Relaxed surfaces of Hf3B4Ga2 (P-6m2)

Miller indices refer to the conventional cell with roughly a = 3.2 Å, c = 13.6 Å. A slab's termination, or an adsorbate's site, needn't be the most stable one. Unless it was free, the lattice is the bulk crystal's, which may come from another functional.

A (0001) slab (4 B, 2 Ga and 3 Hf atoms), relaxed in r2SCAN:
9
Lattice="3.1407 0 0 -1.5704 2.72 0 0 0 26.4257" pbc="T T F"
Ga 0 1.813 7.543
Hf 0 0 9.785
B 1.57 0.907 11.464
B 0 1.813 11.469
Hf 0 0 13.213
B 1.57 0.907 14.962
B 0 1.813 14.956
Hf 0 0 16.641
Ga 0 1.813 18.883

A (0001) slab with H added as an adsorbate (16 B, 8 Ga, 1 H and 12 Hf atoms), relaxed in r2SCAN with the first 20 atoms held:
37
Lattice="6.2815 0 0 -3.1407 5.4399 0 0 0 26.4257" pbc="T T F"
Ga 0 1.813 6.293
Ga 3.141 1.813 6.293
Ga -1.57 4.533 6.293
Ga 1.57 4.533 6.293
Hf 0 0 8.535
Hf 3.141 0 8.535
Hf -1.57 2.72 8.535
Hf 1.57 2.72 8.535
B 1.57 0.907 10.214
B 4.711 0.907 10.214
B 0 1.813 10.219
B 3.141 1.813 10.219
B 0 3.627 10.214
B 3.141 3.627 10.214
B -1.57 4.533 10.219
B 1.57 4.533 10.219
Hf 0 0 11.963
Hf 3.141 0 11.963
Hf -1.57 2.72 11.963
Hf 1.57 2.72 11.963
B 1.57 0.915 13.727
B 4.711 0.907 13.716
B 0.004 1.816 13.717
B 3.137 1.816 13.716
B 0.008 3.622 13.727
B 3.133 3.622 13.727
B -1.571 4.533 13.699
B 1.571 4.529 13.716
Hf -1.57 2.734 15.38
Hf -3.128 5.433 15.38
Hf -0.013 5.433 15.375
Hf 1.57 2.72 15.519
Ga -0.195 1.701 17.617
Ga 3.325 1.701 17.613
Ga 1.565 4.749 17.613
Ga -1.571 4.533 17.671
H -1.574 4.531 19.217

A (0001) slab with H added as an adsorbate (16 B, 8 Ga, 1 H and 12 Hf atoms), relaxed in r2SCAN with the first 20 atoms held:
37
Lattice="6.2815 0 0 -3.1407 5.4399 0 0 0 26.4257" pbc="T T F"
Ga 0 1.813 6.293
Ga 3.141 1.813 6.293
Ga -1.57 4.533 6.293
Ga 1.57 4.533 6.293
Hf 0 0 8.535
Hf 3.141 0 8.535
Hf -1.57 2.72 8.535
Hf 1.57 2.72 8.535
B 1.57 0.907 10.214
B 4.711 0.907 10.214
B 0 1.813 10.219
B 3.141 1.813 10.219
B 0 3.627 10.214
B 3.141 3.627 10.214
B -1.57 4.533 10.219
B 1.57 4.533 10.219
Hf 0 0 11.963
Hf 3.141 0 11.963
Hf -1.57 2.72 11.963
Hf 1.57 2.72 11.963
B 1.563 0.902 13.714
B 4.718 0.902 13.714
B 0 1.806 13.714
B 3.141 1.813 13.694
B 0 3.627 13.702
B 3.141 3.635 13.714
B -1.577 4.537 13.714
B 1.577 4.537 13.714
Hf 3.141 0.012 15.368
Hf 1.58 2.714 15.368
Hf 4.701 2.714 15.368
Hf 0 0 15.51
Ga 3.141 1.813 17.6
Ga 0 2.076 17.638
Ga -1.342 4.402 17.638
Ga 1.342 4.402 17.638
H 0 0 17.713

A (0001) slab (16 B, 8 Ga and 12 Hf atoms), relaxed in r2SCAN with the first 20 atoms held:
36
Lattice="6.2815 0 0 -3.1407 5.4399 0 0 0 26.4257" pbc="T T F"
Ga 0 1.813 6.293
Ga 3.141 1.813 6.293
Ga -1.57 4.533 6.293
Ga 1.57 4.533 6.293
Hf 0 0 8.535
Hf 3.141 0 8.535
Hf -1.57 2.72 8.535
Hf 1.57 2.72 8.535
B 1.57 0.907 10.214
B 4.711 0.907 10.214
B 0 1.813 10.219
B 3.141 1.813 10.219
B 0 3.627 10.214
B 3.141 3.627 10.214
B -1.57 4.533 10.219
B 1.57 4.533 10.219
Hf 0 0 11.963
Hf 3.141 0 11.963
Hf -1.57 2.72 11.963
Hf 1.57 2.72 11.963
B 1.57 0.907 13.714
B 4.711 0.907 13.715
B 0 1.813 13.709
B 3.141 1.813 13.709
B 0 3.627 13.714
B 3.141 3.627 13.714
B -1.57 4.533 13.709
B 1.57 4.533 13.709
Hf 0 0 15.399
Hf 3.141 0 15.399
Hf -1.57 2.72 15.399
Hf 1.57 2.72 15.396
Ga -0.001 1.813 17.626
Ga 3.139 1.816 17.627
Ga -1.568 4.534 17.627
Ga 1.572 4.531 17.627
